Relaxed point defects in SnGeO3 (R-3)

Each is one defect in a periodic cell, named by the atoms that it adds and removes. Nearby atoms may have rearranged, and its site needn't be the most stable one. Unless it was free, the lattice is the bulk crystal's, which may come from another functional.

N in place of one O atom (Ge12NO35Sn12, charge +1, atomic moments summing to 1.5 μB), loosely relaxed in r2SCAN+rVV10:
60
Lattice="4.9237 -8.5281 0 -2.4618 -7.1067 6.9528 -7.3855 -1.4213 -6.9528" pbc="T T T"
O -3.367 -8.389 -5.875
O -5.804 -4.188 -5.902
Sn -2.579 -9.945 -4.665
Sn -4.928 -5.721 -4.743
Sn -2.464 -12.795 -2.22
Sn -4.929 -8.544 -2.217
Sn 0.001 -8.54 -2.233
Sn -2.451 -4.256 -2.226
O -4.248 -12.785 -1.053
O -1.565 -11.249 -1.067
O 0.899 -10.074 -1.071
O -1.783 -8.528 -1.077
O -4.035 -6.993 -1.065
O 0.903 -6.992 -1.081
O -6.491 -5.808 -1.056
O -1.568 -5.814 -1.078
O -4.244 -4.263 -1.066
O 0.683 -4.255 -1.062
O -1.554 -2.714 -1.055
O -4.037 -15.523 -1.029
O -6.483 -11.245 -1.04
O -4.037 -10.071 -1.044
O -6.683 -8.526 -1.037
O 3.163 -8.526 -1.032
Ge -4.92 -14.207 0.01
Ge -4.92 -11.366 0.015
Ge 0.003 -11.372 -0.015
Ge -7.368 -9.966 0.025
Ge 2.466 -9.956 -0.009
Ge -2.453 -9.947 -0.016
Ge -7.374 -7.089 0.013
Ge -2.46 -7.105 -0.024
Ge 2.461 -7.106 -0.001
Ge -4.917 -5.687 -0.014
Ge 0.003 -5.689 -0.031
Ge 0.003 -2.849 0.016
O -3.341 -14.286 1.04
O -0.674 -12.794 1.035
O 1.569 -11.252 1.031
O -3.34 -11.24 1.044
O -0.885 -10.067 1.031
N -8.169 -8.528 1.04
O -3.124 -8.527 1.035
O 1.778 -8.535 1.036
O -0.886 -6.99 1.014
O -3.348 -5.807 1.033
O 1.554 -5.82 1.039
O -0.691 -4.282 1.031
O -5.6 -12.789 1.058
O -5.802 -10.06 1.085
O 4.014 -10.09 1.083
O -5.801 -6.981 1.064
Sn -2.45 -12.769 2.22
Sn -4.865 -8.507 2.239
Sn -0.01 -8.517 2.196
Sn -2.469 -4.258 2.203
Sn 0.019 -11.372 4.747
Sn -2.448 -7.114 4.743
O 0.898 -12.917 5.912
O -1.575 -8.633 5.944

N in place of one O atom (Ge26NO77Sn26, charge -1), relaxed in r2SCAN+rVV10:
130
Lattice="2.4618 9.9494 6.9528 -7.3855 7.1067 -6.9528 -9.8474 -2.8427 6.9528" pbc="T T T"
Sn -7.327 7.099 -4.718
Sn -7.395 4.267 -2.226
Sn -9.851 8.514 -2.231
Sn -4.93 8.531 -2.235
O -4.246 4.266 -1.05
O -4.042 6.982 -1.052
O -8.954 10.066 -1.052
O -6.496 11.232 -1.056
O -6.491 2.717 -1.049
O -14.069 4.269 -1.04
O -9.166 4.27 -1.04
O -11.41 5.819 -1.046
O -6.495 5.803 -1.046
O -8.958 6.98 -1.044
O -11.641 8.534 -1.049
O -6.707 8.525 -1.044
O -4.03 10.066 -1.047
Ge -2.447 1.422 0.014
Ge -9.854 2.848 0.002
Ge -4.921 2.841 -0.003
Ge -9.856 5.686 0.015
Ge -4.926 5.684 0.001
Ge -12.312 7.113 0.006
Ge -7.39 7.104 -0.003
Ge -2.467 7.106 -0.011
Ge -7.388 9.944 0.001
Ge -9.844 11.371 -0.01
Ge -4.924 11.363 -0.005
Ge -4.918 14.205 0.002
Ge -14.786 5.651 0.095
O -3.141 -0.005 1.046
O -0.69 4.279 1.04
O -3.354 5.812 1.047
O -10.726 7.007 1.048
O -3.138 8.522 1.048
O -10.738 10.085 1.048
O -5.816 10.067 1.048
O -8.28 11.247 1.047
O -5.611 12.772 1.041
O -8.279 14.337 1.048
O -3.352 14.269 1.049
O -5.813 1.545 1.052
O -0.894 1.574 1.061
O -13.162 2.678 1.076
O -8.28 2.718 1.053
O -3.362 2.719 1.055
O -10.536 4.261 1.058
O -5.601 4.26 1.05
O -8.277 5.811 1.058
O -13.161 5.853 1.086
O -5.822 6.978 1.054
O -12.978 8.545 1.064
O -8.059 8.525 1.056
O -3.359 11.235 1.056
O -5.82 15.481 1.054
N -15.397 4.257 1.171
Sn -4.915 -0.004 2.221
Sn -12.373 4.26 2.23
Sn -7.388 4.261 2.219
Sn -2.457 4.262 2.214
Sn -9.848 8.54 2.22
Sn -4.921 8.525 2.213
Sn -14.769 8.55 2.225
Sn -7.383 12.797 2.217
Sn -2.451 12.779 2.221
Sn -12.309 1.417 4.726
Sn -9.858 5.689 4.724
Sn -4.921 5.682 4.732
Sn 0.009 5.679 4.728
Sn -7.384 9.961 4.736
Sn -2.451 9.952 4.74
Sn -7.38 1.379 4.76
Sn -12.305 9.988 4.756
Sn -9.87 14.219 4.751
O -8.943 -1.27 5.903
O -11.425 -0.118 5.902
O -6.508 -0.137 5.947
O -9.186 1.436 5.892
O -11.419 2.975 5.891
O -6.494 2.968 5.901
O -4.033 4.14 5.899
O -8.962 4.151 5.898
O -11.637 5.69 5.898
O -6.71 5.691 5.895
O -1.783 5.687 5.893
O -8.951 7.231 5.896
O -4.025 7.232 5.895
O 0.891 7.217 5.897
O -11.421 8.403 5.902
O -6.492 8.404 5.897
O -1.562 8.401 5.901
O -14.106 9.936 5.893
O -9.172 9.948 5.895
O -4.244 9.954 5.899
O 0.687 9.952 5.91
O -11.424 11.508 5.937
O -6.484 11.502 5.9
O -1.56 11.493 5.908
O -13.87 12.634 5.895
O -8.949 12.659 5.895
Ge -9.852 2.849 6.947
Ge -7.388 4.267 6.943
Ge -2.456 7.108 6.949
Ge -9.847 8.524 6.946
Ge -4.92 8.529 6.945
Ge -9.844 0.005 6.954
Ge -4.926 2.846 6.955
Ge -12.311 7.108 6.953
Ge -7.384 7.109 6.952
Ge 0.016 8.524 6.955
Ge -9.847 11.368 6.954
Ge -4.921 11.374 6.955
Ge -12.323 12.826 7.035
O -8.284 -0.056 8.01
O -8.283 2.984 8
O -10.747 4.147 7.995
O -5.819 4.153 7.995
O -8.062 5.687 7.997
O -3.136 5.684 7.994
O -10.735 7.224 7.998
O -5.81 7.231 7.996
O -8.275 8.402 7.998
O -3.354 8.405 7.997
O -10.51 9.931 8.006
O -5.597 9.946 7.998
O -8.258 11.477 7.99
Sn -9.846 5.682 9.168
Sn -4.915 5.687 9.172
Sn -7.382 9.95 9.172
Sn -7.347 7.108 11.722
